Relaxed structures from a DFT study of interstitial H in amorphous In-Ga-Zn oxide (In:Ga:Zn = 2:1:1)

They can include metastable forms and reference structures, such as a clean host or a free molecule. Learned potentials proposed many of the starting structures, and made any amorphous part.

A periodic cell (Ga18HIn36O99Zn18, charge +1), relaxed in HSE06:
172
Lattice="12.999 0 0 0 12.999 0 0 0 12.999" pbc="T T T"
O 7.662 7.265 0.033
Zn 0.833 1.089 0.12
In 7.486 9.314 0.105
In 6.604 0.495 0.189
O 5.49 9.821 0.228
In 10.318 4.523 0.252
O 1.401 2.888 0.388
O 9.547 9.515 0.4
O 0.629 10.23 0.438
O 7.837 11.77 0.422
In 3.47 2.493 0.67
O 8.391 4.854 0.737
In 0.558 4.709 0.791
O 10.813 12.267 0.812
In 6.529 3.683 0.924
In 2.264 11.645 0.86
In 10.539 1.29 0.973
O 4.553 4.327 1.075
In 12.93 8.122 1.05
O 5.364 1.656 1.362
O 11.656 3.242 1.433
O 12.165 6.14 1.472
Zn 3.512 7.599 1.478
Ga 8.073 6.463 1.624
H 5.194 8.97 1.64
Zn 5.447 11.115 1.62
O 8.49 0.995 1.726
O 0.656 12.804 1.685
In 12.232 11.18 1.864
O 1.732 7.657 1.974
O 3.747 11.741 2.207
Ga 8.32 12.148 2.2
O 11.752 9.191 2.319
O 9.632 6.922 2.436
O 7.521 8.963 2.388
O 4.787 8.682 2.499
In 9.654 9.067 2.454
O 1.568 4.826 2.747
O 2.97 1.955 2.811
O 6.682 6.351 2.838
O 6.582 12.073 2.828
O 7.376 3.723 2.875
O 10.905 1.289 3.097
O 9.569 11.202 3.131
Zn 1.41 0.704 3.204
Zn 4.784 0.985 3.155
Ga 11.835 2.87 3.235
In 11.294 6.209 3.382
Ga 1.656 6.565 3.455
Ga 6.293 8.085 3.46
In 8.227 1.995 3.561
Ga 2.097 3.357 3.684
O 0.466 2.364 4.005
Zn 3.482 11.166 3.981
O 12.423 11.271 4.034
O 11.182 4.301 4.1
Ga 7.029 5.025 4.116
O 0.048 6.891 4.234
O 6.295 1.527 4.362
O 3.138 6.866 4.435
In 10.792 12.705 4.456
O 9.824 8.826 4.604
O 1.968 12.634 4.648
O 8.651 0.178 4.688
O 4.509 12.604 4.788
O 2.622 9.777 4.893
Zn 11.476 9.748 5.035
Zn 8.888 10.527 4.981
In 6.551 12.449 5.022
O 5.637 4.581 5.229
O 5.838 7.852 5.215
O 9.124 2.846 5.258
O 2.829 3.738 5.277
O 8.215 5.794 5.317
Zn 3.866 5.365 5.359
O 7.076 10.465 5.405
In 1.039 10.985 5.498
Zn 5.588 2.709 5.708
O 10.923 6.439 5.825
Zn 9.216 7.445 5.812
In 3.759 8.322 5.904
Ga 3.185 0.202 6.033
Zn 0.043 1.97 5.963
In 10.261 4.417 6.01
Ga 12.664 7.075 6.028
O 10.416 11.232 5.973
O 11.728 0.585 6.11
O 12.765 8.905 6.194
In 8.523 1.338 6.494
Zn 6.704 6.55 6.473
O 4.32 1.55 6.775
O 1.617 1.281 6.862
Ga 6.732 9.566 6.944
Zn 2.756 2.829 6.976
O 12.016 3.357 7.062
O 0.735 6.143 7.135
O 3.876 6.408 7.109
O 7.079 12.852 7.096
O 6.936 2.51 7.232
O 2.749 11.798 7.153
O 7.942 8.133 7.265
O 4.965 9.4 7.296
O 0.071 11.373 7.317
Ga 11.323 12.172 7.382
O 9.209 4.474 7.795
O 2.395 8.831 7.799
O 9.816 0.576 7.883
Zn 0.557 9.499 7.894
O 6.428 5.431 8.004
Ga 7.48 3.969 8.146
Zn 11.302 1.911 8.2
In 5.703 0.982 8.394
O 2.601 4.105 8.398
In 2.312 6.862 8.441
In 0.079 4.679 8.471
In 4.564 4.853 8.527
In 3.648 10.452 8.541
In 1.324 12.832 8.46
O 7.348 10.396 8.585
O 10.374 11.033 8.676
In 8.541 12.138 8.687
O 12.255 0.272 9.011
O 11.303 5.463 9.246
O 5.108 2.894 9.256
O 4.798 12.151 9.263
In 8.315 8.704 9.425
Ga 9.751 4.479 9.584
O 12.896 9.184 9.623
O 7.314 0.4 9.84
O 2.542 0.955 9.766
O 10.489 2.733 9.806
O 0.962 6.205 9.833
Ga 11.249 9.891 9.8
O 1.997 11.283 9.828
O 0.487 3.172 9.857
O 7.954 3.611 9.917
O 3.992 6.211 10.029
Zn 5.31 7.575 10.055
O 10.235 8.392 10.088
In 2.526 2.929 10.162
O 7.157 7.256 10.27
O 4.894 9.468 10.337
In 6.265 11.229 10.506
Ga 11.598 12.831 10.683
In 8.705 1.813 10.839
In 11.382 6.728 10.829
Zn 5.953 3.25 10.935
In 3.456 12.584 11.028
O 9.759 12.927 10.966
O 7.998 10.199 11.139
In 12.015 2.915 11.245
O 9.473 5.584 11.2
O 2.37 8.45 11.209
O 11.716 11.041 11.223
In 1 10.029 11.258
Ga 1.429 6.91 11.437
Ga 7.687 6.071 11.62
O 3.843 3.34 11.659
O 12.352 0.984 11.92
O 6.234 4.961 11.904
O 5.373 12.452 11.934
O 12.782 7.699 12.012
Ga 4.03 9.168 12.006
O 12.026 4.811 12.098
O 3.031 10.75 12.189
O 7.088 2.271 12.255
In 4.135 5.419 12.285
In 9.67 11.261 12.321
O 10.032 2.564 12.414
O 2.031 5.712 12.644
O 2.687 0.5 12.81
O 4.354 7.466 12.792

A periodic cell (Ga18HIn36O99Zn18, charge +1), relaxed in r2SCAN:
172
Lattice="12.999 0 0 0 12.999 0 0 0 12.999" pbc="T T T"
In 7.489 9.358 0.003
O 5.542 9.995 0.036
O 1.488 2.943 0.07
In 6.568 0.453 0.191
H 3.653 0.594 0.331
Zn 0.88 1.151 0.262
In 10.319 4.72 0.334
O 9.568 9.497 0.362
O 7.859 11.743 0.367
O 0.65 10.252 0.515
In 3.488 2.912 0.777
In 6.662 3.891 0.772
In 0.558 4.712 0.789
O 10.794 12.25 0.842
In 10.521 1.292 0.903
O 8.434 4.989 0.965
In 2.321 11.518 1.016
O 4.977 1.405 1.123
O 4.695 4.549 1.076
In 0.042 8.163 1.13
O 11.818 3.331 1.393
O 12.273 6.204 1.538
O 8.417 0.971 1.681
Ga 8.004 6.716 1.679
O 0.737 12.834 1.716
Zn 3.783 7.977 1.769
Zn 5.47 10.738 1.79
In 12.251 11.232 1.895
O 1.9 7.748 2.009
Ga 8.339 12.104 2.147
O 9.718 6.943 2.328
O 7.583 8.797 2.337
In 9.732 9.078 2.413
O 11.837 9.229 2.421
O 3.817 11.816 2.383
O 2.885 2.033 2.734
O 1.681 4.795 2.707
O 7.082 3.648 2.839
O 6.607 11.942 2.788
Zn 4.577 0.741 2.912
O 6.596 6.451 2.903
O 4.81 9.139 2.937
O 10.981 1.269 2.981
O 9.582 11.18 3.129
Ga 11.829 2.889 3.2
Zn 1.389 0.726 3.291
In 11.314 6.248 3.435
Ga 1.756 6.559 3.411
In 7.954 1.935 3.503
Ga 6.305 8.222 3.601
Ga 2.075 3.359 3.782
O 11.105 4.292 4.048
Zn 3.8 10.629 3.977
O 12.514 11.367 4.049
O 0.436 2.393 4.056
Ga 6.961 5.025 4.054
O 5.948 1.298 4.23
O 0.158 6.811 4.261
O 3.264 6.81 4.396
In 10.751 12.722 4.39
O 8.583 0.186 4.596
O 9.934 8.777 4.56
O 2.131 12.803 4.735
Zn 11.595 9.761 4.943
O 2.513 9.653 4.974
Zn 8.95 10.415 5.027
In 6.596 12.293 4.961
O 9 2.83 5.101
O 8.248 5.754 5.221
O 5.646 4.536 5.254
O 7.125 10.251 5.316
O 4.653 11.791 5.265
O 2.876 3.639 5.366
Zn 3.865 5.296 5.408
O 5.899 7.858 5.389
In 1.143 11.132 5.523
Zn 5.474 2.628 5.588
O 10.945 6.393 5.766
Zn 9.276 7.433 5.784
In 10.11 4.402 5.949
O 10.427 11.231 5.92
O 11.64 0.613 6.05
Zn 12.951 2.01 6.004
Ga 12.687 7.039 6.037
In 3.691 8.206 6.006
Ga 3.451 12.942 6.04
O 12.69 8.855 6.229
In 8.58 1.34 6.439
Zn 6.805 6.396 6.487
O 4.284 1.433 6.757
Ga 6.693 9.316 6.84
O 7.146 12.796 7.008
O 1.375 1.408 7.097
O 6.89 2.432 7.074
Zn 2.716 2.723 7.102
O 11.872 3.372 7.058
O 3.741 6.325 7.136
O 0.728 6.115 7.187
O 8.05 8.018 7.233
O 2.654 11.769 7.222
O 0.033 11.412 7.309
Ga 11.297 12.194 7.345
O 5.026 8.993 7.624
O 9.061 4.342 7.757
O 2.358 8.816 7.816
Zn 0.518 9.528 7.843
O 9.816 0.565 7.886
O 6.382 5.397 8.034
Ga 7.297 3.82 8.193
In 5.758 0.937 8.334
Zn 11.271 1.931 8.267
O 2.573 4.031 8.547
In 12.984 4.641 8.453
O 7.313 10.312 8.459
In 8.505 12.053 8.549
In 1.283 12.896 8.526
In 4.495 4.851 8.591
In 2.233 6.867 8.562
In 3.628 10.41 8.558
O 10.368 11.018 8.647
O 12.218 0.309 9.076
O 5.343 2.936 9.146
O 4.795 12.148 9.147
O 11.2 5.489 9.161
In 8.398 8.72 9.345
Ga 9.655 4.5 9.54
Zn 5.282 7.816 9.489
O 12.927 9.198 9.604
O 7.365 0.35 9.782
O 10.436 2.76 9.843
Ga 11.286 9.927 9.788
O 2.463 1.01 9.944
O 0.345 3.193 9.913
O 7.912 3.589 9.945
O 0.799 6.229 9.927
O 1.987 11.298 9.861
O 4.005 6.373 9.992
O 10.289 8.416 10.106
O 7.061 7.397 10.158
O 4.835 9.576 10.315
In 2.332 2.991 10.421
In 6.286 11.238 10.453
In 11.481 6.747 10.759
Ga 11.639 12.899 10.77
In 8.677 1.82 10.85
Zn 5.901 3.254 10.952
O 8.081 10.253 11.035
In 3.462 12.516 10.964
O 9.822 0.042 11.13
O 9.411 5.642 11.154
O 2.411 8.437 11.152
O 11.762 11.077 11.227
In 11.9 2.98 11.342
In 1 10.007 11.291
Ga 7.649 6.222 11.469
Ga 1.422 6.946 11.501
O 3.923 3.492 11.636
O 6.273 5.036 11.84
O 5.384 12.573 11.769
Ga 4.075 9.177 12.003
O 12.357 1.046 12.067
O 11.992 4.945 12.105
O 12.819 7.816 12.059
In 4.209 5.651 12.246
O 7.046 2.297 12.3
O 3.008 10.731 12.251
In 9.703 11.254 12.285
O 9.983 2.71 12.492
O 2.062 5.687 12.621
O 2.781 0.385 12.89
O 7.604 7.303 12.969
O 4.334 7.602 12.991

A periodic cell (Ga18HIn36O99Zn18, charge +1), relaxed in HSE06:
172
Lattice="12.999 0 0 0 12.999 0 0 0 12.999" pbc="T T T"
In 7.49 9.366 0.017
O 5.54 9.967 0.011
In 6.497 0.439 0.199
Zn 0.863 1.106 0.22
H 3.587 0.511 0.349
In 10.35 4.611 0.3
O 1.486 2.888 0.351
O 9.54 9.555 0.381
O 0.606 10.211 0.428
O 7.842 11.802 0.372
In 6.716 3.881 0.811
In 0.567 4.693 0.808
O 8.473 5.027 0.849
O 10.828 12.294 0.805
In 3.509 2.824 0.875
In 2.244 11.455 0.934
In 10.482 1.303 0.971
O 4.737 4.455 1.125
In 0.024 8.133 1.086
O 4.918 1.271 1.215
O 11.736 3.287 1.421
O 12.256 6.174 1.517
O 8.432 0.993 1.733
Ga 8.043 6.71 1.67
O 0.707 12.78 1.687
Zn 3.756 7.994 1.754
Zn 5.433 10.713 1.781
In 12.216 11.208 1.876
O 1.871 7.758 1.998
Ga 8.28 12.136 2.168
O 7.57 8.825 2.327
O 11.803 9.213 2.321
O 3.729 11.674 2.251
O 9.699 6.976 2.406
In 9.711 9.105 2.428
O 1.667 4.829 2.727
O 7.285 3.71 2.836
O 6.547 11.976 2.786
O 2.926 2.028 2.855
O 6.63 6.439 2.871
O 4.794 9.121 2.937
Zn 4.639 0.64 3.067
O 10.933 1.284 3.052
O 9.555 11.213 3.102
Zn 1.397 0.747 3.202
Ga 11.812 2.888 3.229
In 11.321 6.236 3.407
Ga 1.736 6.586 3.414
In 8.086 1.976 3.551
Ga 6.292 8.2 3.555
Ga 2.054 3.387 3.788
Zn 3.731 10.725 3.939
O 0.424 2.413 4.041
O 12.423 11.309 4.039
O 11.095 4.306 4.053
Ga 6.994 5.047 4.062
O 0.129 6.836 4.244
O 6.144 1.424 4.264
O 3.224 6.851 4.424
In 10.765 12.726 4.44
O 9.857 8.839 4.581
O 8.608 0.172 4.656
O 1.903 12.826 4.735
O 4.484 12.342 4.792
O 2.518 9.718 4.953
Zn 8.9 10.516 4.971
In 6.539 12.388 4.988
Zn 11.505 9.77 5.061
O 9.055 2.824 5.21
O 5.648 4.556 5.219
O 8.245 5.755 5.263
O 5.935 7.854 5.34
O 7.075 10.387 5.322
O 2.799 3.753 5.373
Zn 3.883 5.343 5.408
In 1.078 11.104 5.482
Zn 5.548 2.661 5.625
O 10.937 6.411 5.768
Zn 9.246 7.44 5.761
Ga 3.244 0.133 5.996
Zn 0.023 1.962 5.995
In 10.177 4.412 5.971
Ga 12.681 7.035 6.027
In 3.71 8.268 5.951
O 10.395 11.25 5.96
O 11.679 0.599 6.101
O 12.693 8.847 6.237
In 8.521 1.321 6.475
Zn 6.781 6.448 6.49
O 4.303 1.497 6.736
Ga 6.701 9.413 6.824
O 1.534 1.341 7
O 7.071 12.822 7.043
Zn 2.751 2.795 7.059
O 11.953 3.358 7.066
O 2.702 11.799 7.147
O 6.898 2.471 7.188
O 0.732 6.102 7.158
O 3.843 6.381 7.161
O 8.005 8.075 7.233
O 4.94 9.363 7.273
O 0.046 11.382 7.299
Ga 11.303 12.182 7.379
O 9.161 4.414 7.79
O 2.37 8.8 7.81
O 9.788 0.562 7.885
Zn 0.537 9.506 7.856
O 6.414 5.379 8.025
Zn 11.26 1.912 8.216
Ga 7.434 3.889 8.176
In 5.713 0.96 8.375
O 2.612 4.077 8.496
In 0.043 4.64 8.471
In 2.271 6.845 8.486
O 7.316 10.333 8.486
In 3.633 10.432 8.492
In 1.299 12.86 8.479
In 4.55 4.836 8.593
In 8.492 12.077 8.594
O 10.35 11.022 8.663
O 12.229 0.278 9.026
O 11.275 5.465 9.22
O 4.795 12.126 9.172
O 5.143 2.864 9.273
In 8.371 8.722 9.344
Ga 9.728 4.479 9.578
O 12.898 9.196 9.608
O 7.349 0.381 9.792
O 10.474 2.74 9.834
Ga 11.254 9.915 9.8
O 1.996 11.265 9.8
O 2.463 0.963 9.898
O 0.465 3.201 9.917
O 7.936 3.58 9.943
O 0.902 6.206 9.869
Zn 5.328 7.62 9.929
O 4.03 6.235 10.085
O 10.263 8.396 10.084
O 7.17 7.306 10.2
In 2.487 2.949 10.297
O 4.864 9.475 10.283
In 6.26 11.199 10.463
Ga 11.63 12.871 10.725
In 11.446 6.74 10.789
In 8.679 1.806 10.859
In 3.454 12.492 10.94
Zn 5.882 3.234 10.999
O 8.051 10.247 11.05
O 9.81 0.018 11.062
O 9.473 5.601 11.18
O 2.412 8.399 11.169
In 1.023 9.97 11.234
O 11.717 11.067 11.217
In 11.976 2.936 11.284
Ga 1.445 6.886 11.469
Ga 7.717 6.155 11.558
O 3.878 3.431 11.733
O 5.366 12.548 11.755
O 6.287 5.012 11.889
O 12.425 1.019 11.953
O 12.82 7.719 12.032
Ga 4.063 9.157 11.998
O 12.033 4.852 12.113
O 2.998 10.706 12.18
O 7.034 2.279 12.346
In 4.19 5.564 12.342
In 9.682 11.296 12.299
O 10 2.633 12.464
O 2.055 5.664 12.644
O 2.745 0.336 12.851
O 7.635 7.321 12.98
O 4.329 7.565 12.981

A periodic cell (Ga18HIn36O99Zn18, charge -1), relaxed in r2SCAN:
172
Lattice="12.999 0 0 0 12.999 0 0 0 12.999" pbc="T T T"
O 7.568 7.253 0.034
Zn 0.812 1.179 0.145
In 7.459 9.312 0.067
O 5.507 9.952 0.06
In 6.548 0.399 0.23
In 10.223 4.52 0.182
O 9.549 9.447 0.33
O 7.863 11.727 0.396
O 0.686 10.249 0.465
In 3.485 2.481 0.752
O 8.305 4.862 0.76
O 10.813 12.23 0.79
In 10.568 1.274 0.913
In 6.517 3.631 0.915
In 0.552 4.652 0.853
In 2.341 11.709 0.878
O 1.408 2.783 1.002
O 4.555 4.31 1.134
In 0.103 8.166 1.087
O 5.361 1.609 1.397
O 11.639 3.327 1.39
O 12.339 6.223 1.516
Ga 8.002 6.497 1.645
O 8.494 0.972 1.709
Zn 3.814 8.044 1.749
O 0.682 12.819 1.677
Zn 5.479 10.733 1.829
In 12.268 11.193 1.856
O 1.94 7.796 2.017
O 3.837 11.82 2.245
Ga 8.339 12.117 2.178
O 9.655 6.886 2.333
O 11.798 9.184 2.32
O 7.548 8.978 2.365
In 9.697 9.043 2.388
O 1.667 4.878 2.793
O 6.601 12.004 2.807
O 7.281 3.738 2.899
O 6.63 6.473 2.907
O 11.011 1.263 3.009
O 3.069 1.92 2.963
O 4.802 9.157 2.969
Zn 4.717 0.711 3.112
O 9.607 11.175 3.099
Zn 1.412 0.772 3.179
Ga 11.835 2.904 3.195
In 11.341 6.25 3.357
Ga 1.768 6.62 3.429
In 8.109 1.964 3.528
Ga 6.327 8.261 3.584
Ga 2.14 3.368 3.71
Zn 3.672 10.84 3.921
O 0.463 2.426 3.998
O 11.112 4.328 4.025
O 12.443 11.283 4.019
Ga 6.968 5.071 4.111
O 0.133 6.928 4.213
O 6.203 1.426 4.326
In 10.808 12.722 4.414
O 3.253 6.858 4.452
O 8.658 0.15 4.643
O 9.866 8.795 4.552
O 1.96 12.712 4.63
O 2.545 9.709 4.912
O 4.528 12.344 4.852
Zn 11.508 9.76 4.977
Zn 8.928 10.505 4.951
In 6.583 12.375 5.012
O 9.119 2.792 5.155
O 5.629 4.579 5.273
O 8.257 5.765 5.281
O 7.107 10.348 5.315
O 2.788 3.735 5.37
O 5.965 7.852 5.366
Zn 3.837 5.334 5.455
In 1.073 11.057 5.479
Zn 5.556 2.674 5.642
O 10.948 6.441 5.78
Zn 9.253 7.452 5.795
Zn 0.017 2.012 5.928
In 10.128 4.431 5.944
O 10.421 11.233 5.944
Ga 3.211 0.154 5.968
Ga 12.682 7.107 5.986
In 3.74 8.292 5.953
O 11.727 0.593 6.079
O 12.724 8.921 6.201
In 8.606 1.319 6.477
Zn 6.784 6.442 6.533
O 4.305 1.51 6.741
O 1.565 1.302 6.852
O 11.877 3.402 6.9
Ga 6.723 9.42 6.851
O 6.948 2.439 7.129
Zn 2.738 2.791 7.08
O 0.745 6.199 7.132
O 2.709 11.792 7.131
O 7.139 12.791 7.055
O 3.821 6.394 7.18
O 8.021 8.063 7.267
O 4.953 9.404 7.284
O 0.053 11.393 7.3
Ga 11.309 12.191 7.374
O 9.071 4.375 7.764
O 2.373 8.829 7.822
O 9.86 0.546 7.904
Zn 0.546 9.537 7.86
O 6.398 5.407 8.063
In 5.729 0.941 8.332
Zn 11.436 1.978 8.258
Ga 7.315 3.832 8.251
In 12.927 4.72 8.309
In 1.311 12.879 8.437
O 2.593 4.062 8.52
In 2.266 6.879 8.543
O 7.322 10.331 8.513
In 3.629 10.457 8.532
In 4.518 4.851 8.626
O 10.375 10.97 8.647
In 8.54 12.074 8.645
O 12.245 0.234 9.031
O 5.393 2.955 9.168
O 11.191 5.504 9.19
O 4.788 12.151 9.202
O 0.169 2.966 9.357
In 8.341 8.694 9.403
Ga 9.673 4.463 9.539
O 12.928 9.159 9.598
O 2.56 1.046 9.709
O 7.326 0.369 9.791
O 10.44 2.726 9.806
Ga 11.279 9.87 9.788
O 1.98 11.327 9.824
O 0.869 6.131 9.884
O 7.953 3.63 9.991
Zn 5.298 7.594 10.021
O 3.943 6.266 10.093
O 10.255 8.384 10.123
In 2.188 2.971 10.306
O 7.136 7.27 10.271
O 4.85 9.47 10.306
In 6.239 11.213 10.488
Ga 11.604 12.837 10.712
In 8.665 1.791 10.84
In 11.401 6.705 10.846
Zn 5.782 3.177 11.03
In 3.427 12.644 10.982
O 9.765 12.908 10.97
O 8.011 10.204 11.081
In 12.062 2.97 11.152
O 9.432 5.587 11.227
O 2.379 8.42 11.182
O 11.765 11.029 11.214
In 1.006 10.031 11.265
Ga 1.405 6.894 11.468
Ga 7.634 6.051 11.616
H 0.999 3.095 11.722
O 3.808 3.34 11.659
O 5.352 12.552 11.814
O 6.163 4.96 11.895
O 12.302 1.018 11.973
O 12.803 7.76 12.027
Ga 4.03 9.175 12.026
O 11.98 4.867 12.082
O 3.014 10.771 12.173
O 7.022 2.214 12.263
In 9.681 11.221 12.286
O 9.976 2.561 12.405
In 4.107 5.478 12.411
O 1.986 5.644 12.64
O 2.66 0.564 12.781
O 4.302 7.541 12.969

A periodic cell (Ga18HIn36O99Zn18, charge -1), relaxed in HSE06:
172
Lattice="12.999 0 0 0 12.999 0 0 0 12.999" pbc="T T T"
O 7.606 7.256 0.039
Zn 0.818 1.17 0.139
In 7.455 9.308 0.07
O 5.514 9.942 0.07
In 6.521 0.407 0.203
In 10.197 4.444 0.157
O 9.516 9.493 0.349
O 0.696 10.253 0.437
O 7.857 11.787 0.402
In 3.481 2.486 0.735
In 0.56 4.662 0.837
O 8.324 4.849 0.798
O 10.839 12.248 0.78
In 6.52 3.638 0.917
In 2.351 11.712 0.861
In 10.54 1.269 0.963
O 1.409 2.799 0.961
O 4.561 4.301 1.103
In 0.103 8.17 1.06
O 5.346 1.597 1.379
O 11.611 3.311 1.403
O 12.372 6.226 1.515
Ga 8.033 6.498 1.649
Zn 3.794 8.03 1.738
O 0.703 12.804 1.673
O 8.503 0.986 1.764
Zn 5.474 10.715 1.846
In 12.281 11.198 1.84
O 1.919 7.798 2.019
O 11.789 9.205 2.248
O 3.821 11.796 2.242
Ga 8.311 12.136 2.195
O 9.667 6.913 2.356
O 7.549 8.978 2.374
In 9.699 9.063 2.395
O 1.665 4.879 2.79
O 6.587 11.998 2.828
O 3.059 1.928 2.938
O 7.253 3.728 2.904
O 6.649 6.468 2.896
O 11.048 1.242 3.028
O 4.794 9.133 2.961
Zn 4.716 0.71 3.101
O 9.59 11.191 3.096
Zn 1.417 0.77 3.181
Ga 11.835 2.898 3.201
In 11.348 6.218 3.323
Ga 1.738 6.623 3.428
In 8.084 1.971 3.553
Ga 6.319 8.245 3.57
Ga 2.138 3.37 3.702
Zn 3.667 10.845 3.931
O 0.465 2.432 3.997
O 11.113 4.324 4.029
O 12.436 11.268 4.015
Ga 6.96 5.072 4.108
O 0.099 6.919 4.209
O 6.192 1.421 4.331
In 10.803 12.713 4.421
O 3.203 6.867 4.475
O 9.864 8.811 4.555
O 1.965 12.718 4.641
O 8.651 0.154 4.657
O 2.546 9.728 4.946
Zn 8.92 10.515 4.94
O 4.527 12.347 4.858
Zn 11.498 9.77 5.028
In 6.574 12.383 5.026
O 9.119 2.787 5.158
O 5.622 4.579 5.261
O 8.245 5.764 5.279
O 2.8 3.725 5.352
Zn 3.831 5.338 5.444
O 5.952 7.854 5.35
O 7.108 10.375 5.35
In 1.067 11.075 5.469
Zn 5.557 2.675 5.65
O 10.929 6.421 5.807
Zn 9.251 7.45 5.785
Zn 0.015 2.006 5.932
In 10.121 4.424 5.944
Ga 3.218 0.148 5.981
Ga 12.657 7.087 5.983
In 3.744 8.294 5.954
O 10.415 11.242 5.951
O 11.732 0.58 6.072
O 12.704 8.891 6.226
In 8.608 1.317 6.476
Zn 6.787 6.454 6.534
O 4.314 1.498 6.752
O 1.566 1.298 6.861
O 11.864 3.401 6.906
Ga 6.725 9.436 6.868
O 6.96 2.437 7.124
Zn 2.745 2.785 7.064
O 0.729 6.172 7.116
O 2.712 11.797 7.144
O 7.143 12.799 7.061
O 3.837 6.389 7.176
O 8.011 8.077 7.271
O 4.955 9.395 7.292
O 0.062 11.385 7.286
Ga 11.318 12.194 7.375
O 9.084 4.354 7.77
O 2.384 8.814 7.837
O 9.86 0.555 7.895
Zn 0.554 9.524 7.862
O 6.413 5.394 8.057
In 5.747 0.941 8.332
Zn 11.429 1.976 8.264
Ga 7.322 3.818 8.257
In 12.887 4.737 8.311
In 1.314 12.877 8.437
O 2.655 4.043 8.515
In 2.273 6.847 8.497
O 7.335 10.342 8.526
In 3.632 10.46 8.522
In 4.547 4.856 8.637
In 8.549 12.086 8.643
O 10.375 10.982 8.651
O 12.249 0.224 9.023
O 5.433 2.958 9.166
O 11.184 5.512 9.228
O 4.798 12.149 9.192
O 0.189 2.992 9.333
In 8.34 8.709 9.408
Ga 9.68 4.443 9.541
O 12.931 9.207 9.614
O 2.545 1.038 9.723
O 7.339 0.373 9.785
O 10.466 2.727 9.837
O 0.911 6.121 9.849
Ga 11.273 9.885 9.804
O 1.998 11.331 9.82
O 7.978 3.606 9.989
Zn 5.298 7.608 10.013
O 3.964 6.264 10.088
O 10.247 8.394 10.119
In 2.21 2.973 10.282
O 7.141 7.289 10.271
O 4.845 9.475 10.31
In 6.236 11.207 10.476
Ga 11.599 12.842 10.708
In 8.67 1.781 10.848
In 11.332 6.699 10.89
Zn 5.787 3.186 11.036
In 3.432 12.643 10.973
O 9.762 12.91 10.966
In 12.114 2.969 11.131
O 7.993 10.212 11.096
O 9.417 5.577 11.238
O 2.36 8.427 11.228
O 11.734 11.042 11.224
In 1.03 10.048 11.254
Ga 1.391 6.889 11.439
O 3.814 3.344 11.646
Ga 7.627 6.072 11.612
H 1.032 3.135 11.694
O 5.354 12.548 11.788
O 12.341 1.03 11.925
O 6.173 4.972 11.9
O 12.775 7.706 12.019
Ga 4.032 9.178 12.028
O 11.954 4.831 12.092
O 3.029 10.781 12.168
O 7.021 2.22 12.275
In 9.665 11.253 12.303
O 9.948 2.501 12.43
In 4.104 5.478 12.396
O 1.986 5.65 12.62
O 2.671 0.561 12.775
O 4.305 7.536 12.96
